Relaxed crystal structures

Mg3IrO5 (Pmmm), relaxed in r2SCAN:
{"group": "Pmmm", "cell": {"a": 2.86, "b": 2.982, "c": 11.155}, "sites": [["Mg", "1a", 0, 0, 0], ["Mg", "2t", 0.5, 0.5, 0.1967], ["Ir", "1d", 0.5, 0, 0.5], ["O", "1f", 0.5, 0.5, 0], ["O", "2q", 0, 0, 0.187], ["O", "2t", 0.5, 0.5, 0.3914]]}

Mg3IrO5 (C2/m), relaxed in r2SCAN:
{"group": "C2/m", "cell": {"a": 5.266, "b": 14.595, "c": 5.225, "beta": 110.99}, "sites": [["Ir", "4g", 0, 0.401, 0], ["Mg", "2a", 0, 0, 0], ["Mg", "4g", 0, 0.1946, 0], ["Mg", "4h", 0, 0.2964, 0.5], ["Mg", "2d", 0, 0.5, 0.5], ["O", "4i", 0.2658, 0, 0.7637], ["O", "8j", 0.2654, 0.0993, 0.2361], ["O", "8j", 0.2744, 0.2031, 0.7637]]}

Mg3IrO5 (C2/m), no spin, relaxed in r2SCAN:
{"group": "C2/m", "cell": {"a": 5.312, "b": 14.253, "c": 5.266, "beta": 111.58}, "sites": [["Ir", "4g", 0, 0.4075, 0], ["Mg", "2a", 0, 0, 0], ["Mg", "4g", 0, 0.1945, 0], ["Mg", "4h", 0, 0.2967, 0.5], ["Mg", "2d", 0, 0.5, 0.5], ["O", "4i", 0.2471, 0, 0.7429], ["O", "8j", 0.2658, 0.0988, 0.2353], ["O", "8j", 0.2798, 0.2002, 0.7669]]}

Mg3IrO5 (Pmn21), relaxed in r2SCAN:
{"group": "Pmn2_1", "cell": {"a": 3.059, "b": 54.622, "c": 4.237}, "sites": [["Ir", "2a", 0.5, 0.0218, 0.4982], ["Ir", "2a", 0, 0.0656, -0.0003], ["Ir", "2a", 0.5, 0.1093, 0.497], ["Ir", "2a", 0, 0.1525, 0], ["O", "2a", 0, 0.0061, 0.7106], ["O", "2a", 0, 0.0376, 0.2852], ["O", "2a", 0.5, 0.0499, 0.7848], ["O", "2a", 0.5, 0.0809, 0.2174], ["O", "2a", 0, 0.0939, 0.7163], ["O", "2a", 0, 0.1232, 0.2654], ["O", "2a", 0.5, 0.1382, 0.772], ["O", "2a", 0.5, 0.1657, 0.2557], ["O", "2a", 0, 0.1887, 0.8359], ["Mg", "2a", 0, 0.1904, 0.3676], ["Mg", "2a", 0.5, 0.2147, 0.8588], ["O", "2a", 0.5, 0.2164, 0.3567], ["O", "2a", 0, 0.2424, 0.8572], ["Mg", "2a", 0, 0.2432, 0.3573], ["Mg", "2a", 0.5, 0.2696, 0.8572], ["O", "2a", 0.5, 0.27, 0.3572], ["O", "2a", 0, 0.2968, 0.8572], ["Mg", "2a", 0, 0.297, 0.3572], ["Mg", "2a", 0.5, 0.3239, 0.8572], ["O", "2a", 0.5, 0.324, 0.3572], ["O", "2a", 0, 0.351, 0.8572], ["Mg", "2a", 0, 0.3511, 0.3572], ["Mg", "2a", 0.5, 0.3781, 0.8572], ["O", "2a", 0.5, 0.3782, 0.3572], ["O", "2a", 0, 0.4052, 0.8572], ["Mg", "2a", 0, 0.4052, 0.3572], ["Mg", "2a", 0.5, 0.4323, 0.8572], ["O", "2a", 0.5, 0.4323, 0.3572], ["O", "2a", 0, 0.4594, 0.8572], ["Mg", "2a", 0, 0.4594, 0.3572], ["Mg", "2a", 0.5, 0.4865, 0.8572], ["O", "2a", 0.5, 0.4865, 0.3572]]}

Mg3IrO5 (P-1), relaxed in r2SCAN:
{"group": "P-1", "cell": {"a": 5.943, "b": 6.017, "c": 10.883, "alpha": 82.05, "beta": 82.15, "gamma": 89.99}, "sites": [["Mg", "1a", 0, 0, 0], ["Mg", "1c", 0, 0.5, 0], ["Mg", "2i", 0.4762, 0.7256, 0.0944], ["Mg", "2i", 0.9019, 0.8859, 0.3937], ["Mg", "2i", 0.399, 0.8847, 0.4017], ["Mg", "2i", 0.9024, 0.4193, 0.3952], ["Mg", "2i", 0.3985, 0.4182, 0.4004], ["Ir", "2i", 0.2111, 0.1995, 0.1982], ["Ir", "2i", 0.6897, 0.1996, 0.1984], ["O", "2i", 0.2333, 0.2476, 0.011], ["O", "2i", 0.7615, 0.2477, 0.011], ["O", "2i", 0.9502, 0.9874, 0.1995], ["O", "2i", 0.95, 0.4108, 0.2008], ["O", "2i", 0.4484, 0.9609, 0.2061], ["O", "2i", 0.448, 0.4352, 0.2069], ["O", "2i", 0.1543, 0.1478, 0.394], ["O", "2i", 0.6484, 0.1476, 0.3946], ["O", "2i", 0.1465, 0.6527, 0.4118], ["O", "2i", 0.6479, 0.652, 0.4097]]}

Mg3IrO5 (P-421m), relaxed in r2SCAN:
{"group": "P-42_1m", "cell": {"a": 4.35, "c": 37.811}, "sites": [["Ir", "2c", 0, 0.5, 0.0217], ["Ir", "2c", 0, 0.5, 0.9368], ["Ir", "2c", 0, 0.5, 0.1077], ["Ir", "2c", 0, 0.5, 0.853], ["O", "4e", 0.312, 0.812, 0.0212], ["O", "4e", 0.3118, 0.8118, 0.9358], ["O", "4e", 0.311, 0.811, 0.106], ["O", "4e", 0.3076, 0.8076, 0.8515], ["O", "4e", 0.2741, 0.7741, 0.1996], ["Mg", "4e", 0.272, 0.772, 0.7996], ["Mg", "4e", 0.2576, 0.7576, 0.2545], ["O", "4e", 0.2575, 0.7575, 0.7453], ["O", "4e", 0.2522, 0.7522, 0.3091], ["Mg", "4e", 0.2523, 0.7523, 0.6908], ["Mg", "4e", 0.2507, 0.7507, 0.3637], ["O", "4e", 0.2507, 0.7507, 0.6363], ["O", "4e", 0.2502, 0.7502, 0.4182], ["Mg", "4e", 0.2502, 0.7502, 0.5818], ["Mg", "4e", 0.2501, 0.7501, 0.4727], ["O", "4e", 0.2501, 0.7501, 0.5273]]}

Mg3PtO5 (Pmn21), no spin, relaxed in r2SCAN:
{"group": "Pmn2_1", "cell": {"a": 3.04, "b": 54.768, "c": 4.27}, "sites": [["Pt", "2a", 0.5, 0.022, 0.4874], ["Pt", "2a", 0, 0.066, -0.0125], ["Pt", "2a", 0.5, 0.11, 0.4872], ["Pt", "2a", 0, 0.1537, -0.0018], ["O", "2a", 0, 0.0086, 0.7339], ["O", "2a", 0, 0.0354, 0.2406], ["O", "2a", 0.5, 0.0526, 0.7409], ["O", "2a", 0.5, 0.0793, 0.2351], ["O", "2a", 0, 0.0966, 0.7333], ["O", "2a", 0, 0.1223, 0.2312], ["O", "2a", 0.5, 0.1411, 0.7422], ["O", "2a", 0.5, 0.1672, 0.252], ["O", "2a", 0, 0.1898, 0.8304], ["Mg", "2a", 0, 0.1918, 0.3651], ["Mg", "2a", 0.5, 0.2158, 0.857], ["O", "2a", 0.5, 0.2177, 0.3545], ["O", "2a", 0, 0.2434, 0.8552], ["Mg", "2a", 0, 0.2443, 0.3554], ["Mg", "2a", 0.5, 0.2705, 0.8553], ["O", "2a", 0.5, 0.271, 0.3552], ["O", "2a", 0, 0.2976, 0.8552], ["Mg", "2a", 0, 0.2978, 0.3553], ["Mg", "2a", 0.5, 0.3246, 0.8553], ["O", "2a", 0.5, 0.3247, 0.3552], ["O", "2a", 0, 0.3516, 0.8552], ["Mg", "2a", 0, 0.3517, 0.3553], ["Mg", "2a", 0.5, 0.3786, 0.8553], ["O", "2a", 0.5, 0.3786, 0.3552], ["O", "2a", 0, 0.4056, 0.8552], ["Mg", "2a", 0, 0.4056, 0.3553], ["Mg", "2a", 0.5, 0.4326, 0.8553], ["O", "2a", 0.5, 0.4326, 0.3552], ["O", "2a", 0, 0.4595, 0.8552], ["Mg", "2a", 0, 0.4595, 0.3553], ["Mg", "2a", 0.5, 0.4865, 0.8553], ["O", "2a", 0.5, 0.4865, 0.3552]]}

Mg3PtO5 (P-1), no spin, relaxed in r2SCAN:
{"group": "P-1", "cell": {"a": 6.054, "b": 5.995, "c": 10.796, "alpha": 82, "beta": 81.95, "gamma": 90}, "sites": [["Mg", "1a", 0, 0, 0], ["Mg", "1c", 0, 0.5, 0], ["Mg", "2i", 0.477, 0.7261, 0.0927], ["Mg", "2i", 0.9019, 0.884, 0.3947], ["Mg", "2i", 0.3995, 0.8851, 0.3991], ["Mg", "2i", 0.9017, 0.4207, 0.3955], ["Mg", "2i", 0.3996, 0.4183, 0.3987], ["Pt", "2i", 0.2006, 0.1993, 0.1986], ["Pt", "2i", 0.7, 0.1993, 0.1987], ["O", "2i", 0.2294, 0.2479, 0.0096], ["O", "2i", 0.7655, 0.2479, 0.0098], ["O", "2i", 0.9502, 0.979, 0.1991], ["O", "2i", 0.95, 0.4197, 0.2], ["O", "2i", 0.449, 0.9729, 0.2036], ["O", "2i", 0.4488, 0.4238, 0.2043], ["O", "2i", 0.1518, 0.1479, 0.3948], ["O", "2i", 0.6507, 0.1476, 0.3949], ["O", "2i", 0.1477, 0.6522, 0.4104], ["O", "2i", 0.6473, 0.6526, 0.4093]]}

Mg3IrO5 (Pmn21), relaxed in r2SCAN:
{"group": "Pmn2_1", "cell": {"a": 3.057, "b": 27.277, "c": 4.251}, "sites": [["Mg", "2a", 0, 0.0273, -0.0018], ["Mg", "2a", 0, 0.1359, -0.0018], ["Mg", "2a", 0, 0.2459, 0], ["Mg", "2a", 0, 0.7057, 0.0094], ["Mg", "2a", 0, 0.8113, -0.0017], ["Mg", "2a", 0, 0.919, -0.0018], ["Ir", "2a", 0, 0.4562, 0.6399], ["Ir", "2a", 0, 0.6299, 0.6413], ["O", "2a", 0, 0.027, 0.4982], ["O", "2a", 0, 0.1351, 0.4982], ["O", "2a", 0, 0.2423, 0.4976], ["O", "2a", 0, 0.3438, 0.3956], ["O", "2a", 0, 0.3987, 0.9134], ["O", "2a", 0, 0.5138, 0.3641], ["O", "2a", 0, 0.5712, 0.9067], ["O", "2a", 0, 0.7021, 0.4763], ["O", "2a", 0, 0.8096, 0.4982], ["O", "2a", 0, 0.9185, 0.4982]]}

Mg3IrO5 (P21/m), no spin, relaxed in r2SCAN:
{"group": "P2_1/m", "cell": {"a": 5.027, "b": 3.05, "c": 46.508, "beta": 90.13}, "sites": [["Ir", "2e", 0.9506, 0.75, 0.0285], ["Ir", "2e", 0.4502, 0.25, 0.0726], ["Ir", "2e", 0.9516, 0.75, 0.1173], ["Ir", "2e", 0.4597, 0.25, 0.1611], ["O", "2e", 0.8005, 0.25, 0.0049], ["O", "2e", 0.1342, 0.25, 0.0473], ["O", "2e", 0.6308, 0.75, 0.0533], ["O", "2e", 0.2706, 0.75, 0.0921], ["O", "2e", 0.772, 0.25, 0.0977], ["O", "2e", 0.133, 0.25, 0.1366], ["O", "2e", 0.6323, 0.75, 0.1419], ["O", "2e", 0.2902, 0.75, 0.1855], ["O", "2e", 0.7411, 0.25, 0.1906], ["Mg", "2e", 0.088, 0.25, 0.2109], ["Mg", "2e", 0.6012, 0.75, 0.2144], ["O", "2e", 0.4213, 0.25, 0.2391], ["O", "2e", 0.9321, 0.75, 0.2387], ["Mg", "2e", 0.7606, 0.25, 0.2651], ["Mg", "2e", 0.2579, 0.75, 0.2649], ["O", "2e", 0.0908, 0.25, 0.2913], ["O", "2e", 0.5921, 0.75, 0.291], ["Mg", "2e", 0.4236, 0.25, 0.3172], ["Mg", "2e", 0.9238, 0.75, 0.3173], ["O", "2e", 0.7557, 0.25, 0.3433], ["O", "2e", 0.2562, 0.75, 0.3433], ["Mg", "2e", 0.0883, 0.25, 0.3695], ["Mg", "2e", 0.5882, 0.75, 0.3695], ["O", "2e", 0.4205, 0.25, 0.3956], ["O", "2e", 0.9206, 0.75, 0.3956], ["Mg", "2e", 0.7529, 0.25, 0.4217], ["Mg", "2e", 0.2529, 0.75, 0.4217], ["O", "2e", 0.0853, 0.25, 0.4478], ["O", "2e", 0.5853, 0.75, 0.4478], ["Mg", "2e", 0.4176, 0.25, 0.4739], ["Mg", "2e", 0.9176, 0.75, 0.4739], ["O", "2e", 0.75, 0.25, 0.5]]}
